Relaxed point defects in BiPd2O4 (P-1)

Each is one defect in a periodic cell, named by the atoms that it adds and removes. Nearby atoms may have rearranged, and its site needn't be the most stable one. Unless it was free, the lattice is the bulk crystal's, which may come from another functional.

One interstitial He atom (Bi8HeO32Pd16), relaxed in r2SCAN with the lattice free:
57
Lattice="-6.4144 -3.1817 5.6251 -8.0038 5.6613 -0.0366 -0.5653 -8.188 -5.5618" pbc="T T T"
O -7.698 -3.853 -4.352
O -1.466 -6.907 -4.232
Bi -5.686 -2.187 -3.658
Bi -3.472 -7.839 -3.593
O -4.191 -5.713 -3.599
Pd -8.882 -4.156 -2.806
Pd -3.213 -4.112 -2.766
O -7.83 -2.606 -1.981
O -2.199 -2.525 -1.96
O -5.639 -8.202 -1.922
Bi -8.654 -0.518 -1.921
Bi -6.337 -6.056 -1.844
O -10.539 -1.504 -1.468
O -4.878 -1.328 -1.351
O -8.352 -7.018 -1.294
O -10.087 -4.442 -1.271
O -6.612 1.29 -1.341
O -4.413 -4.376 -1.202
O -9.656 0.813 -0.085
O -3.95 0.848 -0.085
Pd -6.883 2.815 -0.067
Pd -9.239 -5.726 0.034
O -13.158 -4.875 -0.033
O -7.416 -4.851 -0.014
Pd -13.199 -2.894 -0.001
Pd -10.333 -2.913 -0.015
Pd -7.496 -2.873 0.006
Pd -1.76 -2.858 -0.006
Pd -4.653 -2.824 0.04
O -7.582 -0.897 0.047
O -1.837 -0.873 0.035
Pd -11.499 -0.039 0.006
Pd -5.769 -0.005 -0.037
Pd -0.01 -0.009 -0.009
Pd -4.017 2.822 -0.029
Pd -8.139 -8.548 0.055
O -11.057 -6.574 0.085
O -5.326 -6.567 0.114
O -10.556 -1.366 1.236
O -8.436 -7.022 1.316
O -4.912 -1.276 1.275
O -6.655 1.292 1.278
O -10.102 -4.425 1.363
O -4.472 -4.225 1.505
O -12.701 -3.248 1.944
Bi -8.644 0.339 1.903
O -9.358 2.473 1.931
Bi -6.37 -5.172 2.034
O -7.172 -3.117 2
He -6.476 -7.62 2.102
Pd -11.768 -1.632 2.779
Pd -6.114 -1.563 2.813
O -10.82 -0.009 3.61
Bi -11.518 2.13 3.6
Bi -9.312 -3.56 3.679
O -13.543 1.193 4.231
O -7.303 -1.879 4.352

One Pd vacancy (Bi10O40Pd19, net moment 1.4 μB), relaxed in r2SCAN:
69
Lattice="-0.5808 -8.1649 -5.5623 1.579 -8.7734 5.6019 -8.6444 2.4858 5.5624" pbc="T T T"
Pd -0.587 -8.161 -5.517
O -1.376 -6.995 -4.069
Pd -0.913 -9.732 -2.769
Bi -0.584 -6.059 -2.054
O -0.451 -12.469 -1.469
O -2.174 -9.99 -1.278
O -2.598 -6.943 -1.338
O 0.583 -10.455 -0.053
O -3.063 -12.129 0.049
Pd -1.24 -11.303 -0.022
Pd -5.236 -8.489 0.012
Pd -2.365 -8.475 0.003
O -5.303 -6.512 0.029
Pd -3.472 -5.645 -0.015
O -7.408 -4.849 -0.025
O -1.67 -4.783 -0.037
Pd -1.756 -2.819 0.007
O -0.317 -12.47 1.282
O -2.106 -9.995 1.338
O -8.297 -6.988 1.302
O -2.598 -6.94 1.273
O -4.361 -4.363 1.318
O -4.86 -1.324 1.26
O -2.513 -14.377 1.948
Bi -6.344 -5.357 1.936
Bi -2.807 0.439 1.925
Bi -4.064 -10.903 2.013
O -4.778 -8.799 1.966
O 0.842 -8.847 1.987
O -7.068 -3.212 1.987
O -1.389 -3.128 1.967
Bi -0.662 -5.24 2.077
Pd -1.522 -12.789 2.785
Pd -3.816 -7.205 2.797
Pd -6.075 -1.608 2.789
Bi -4.829 -14.849 3.613
O -0.509 -11.225 3.639
O -8.502 -5.685 3.619
O -2.823 -5.601 3.599
Bi -3.547 -3.456 3.65
O -5.112 -0.014 3.621
O -6.379 -11.375 3.678
Bi -7.084 -9.252 3.661
Bi -1.14 -9.011 3.669
O -2.761 -13.127 4.304
O -3.279 -10.082 4.26
O 0.65 -7.602 4.343
O -5.031 -7.489 4.326
O -5.53 -4.45 4.268
O -7.293 -1.873 4.314
O -2.33 -7.908 5.527
Pd -5.909 -11.657 5.622
Pd -3.028 -11.609 5.581
Pd -4.156 -8.793 5.594
Pd -8.135 -5.994 5.579
Pd -5.284 -5.978 5.607
Pd -2.402 -5.929 5.566
O -8.221 -4.03 5.624
Pd -6.418 -3.168 5.601
O -4.588 -2.302 5.557
Pd -7.526 -0.338 5.583
O -5.981 -9.679 5.662
O -0.25 -9.618 5.679
O -5.033 -7.504 6.929
O -5.551 -4.459 6.884
O -7.292 -1.87 6.924
Bi -7.172 -8.576 7.519
Pd -6.79 -4.797 8.403
O -6.205 -7.591 9.85

One O vacancy (Bi10O39Pd20), relaxed in r2SCAN:
69
Lattice="-0.5808 -8.1649 -5.5623 1.579 -8.7734 5.6019 -8.6444 2.4858 5.5624" pbc="T T T"
Pd -0.641 -8.103 -5.49
Pd -0.904 -9.701 -2.794
Bi -0.582 -5.971 -1.841
O -0.404 -12.48 -1.438
O -2.132 -9.972 -1.267
O -2.585 -6.95 -1.343
O 0.581 -10.429 -0.059
O -7.413 -4.829 -0.064
O -1.636 -4.787 -0.063
Pd -1.237 -11.278 -0.002
Pd -5.185 -8.491 -0.02
Pd -2.355 -8.465 0.015
O -5.304 -6.519 0.022
Pd -3.478 -5.645 -0.008
Pd -1.729 -2.803 -0.007
Pd -0.146 -14.167 0.062
O -3.048 -12.156 0.061
O -8.324 -6.957 1.234
O -4.821 -1.296 1.247
O -0.355 -12.593 1.263
O -2.594 -6.936 1.273
O -4.375 -4.35 1.337
O -2.119 -9.994 1.373
Bi -6.4 -5.315 1.916
O -2.545 -14.459 1.981
Bi -4.097 -10.921 1.988
O -4.822 -8.794 1.959
O 0.896 -8.812 2.008
Bi -0.615 -5.215 2.033
O -7.079 -3.165 1.962
O -1.353 -3.119 1.957
Bi -3.046 0.28 1.997
Pd -1.553 -12.847 2.801
Pd -3.812 -7.213 2.789
Pd -6.026 -1.603 2.769
O -4.904 -0.021 3.517
O -6.347 -11.295 3.639
O -0.534 -11.251 3.618
Bi -7.039 -9.134 3.623
O -8.522 -5.639 3.596
O -2.79 -5.637 3.616
Bi -3.529 -3.513 3.635
Bi -4.817 -14.793 3.65
Bi -1.242 -9.123 3.659
O -3.265 -10.087 4.223
O -5.499 -4.457 4.239
O -2.778 -13.122 4.32
O -5.041 -7.48 4.307
O -7.254 -1.886 4.299
O 0.648 -7.486 4.376
O -4.545 -2.304 5.531
Pd -7.485 -0.332 5.537
Pd -5.943 -11.62 5.597
Pd -3.017 -11.606 5.579
O -5.993 -9.649 5.625
Pd -4.175 -8.788 5.565
O -2.355 -7.933 5.564
Pd -8.137 -5.986 5.578
Pd -5.263 -5.968 5.592
Pd -2.369 -5.965 5.587
O -8.21 -4.001 5.632
Pd -6.378 -3.154 5.599
O -0.308 -9.598 5.698
O -5.028 -7.496 6.919
O -5.515 -4.454 6.883
O -7.282 -1.826 6.944
Bi -7.012 -8.453 7.595
Pd -6.759 -4.729 8.401
O -5.992 -7.8 9.599
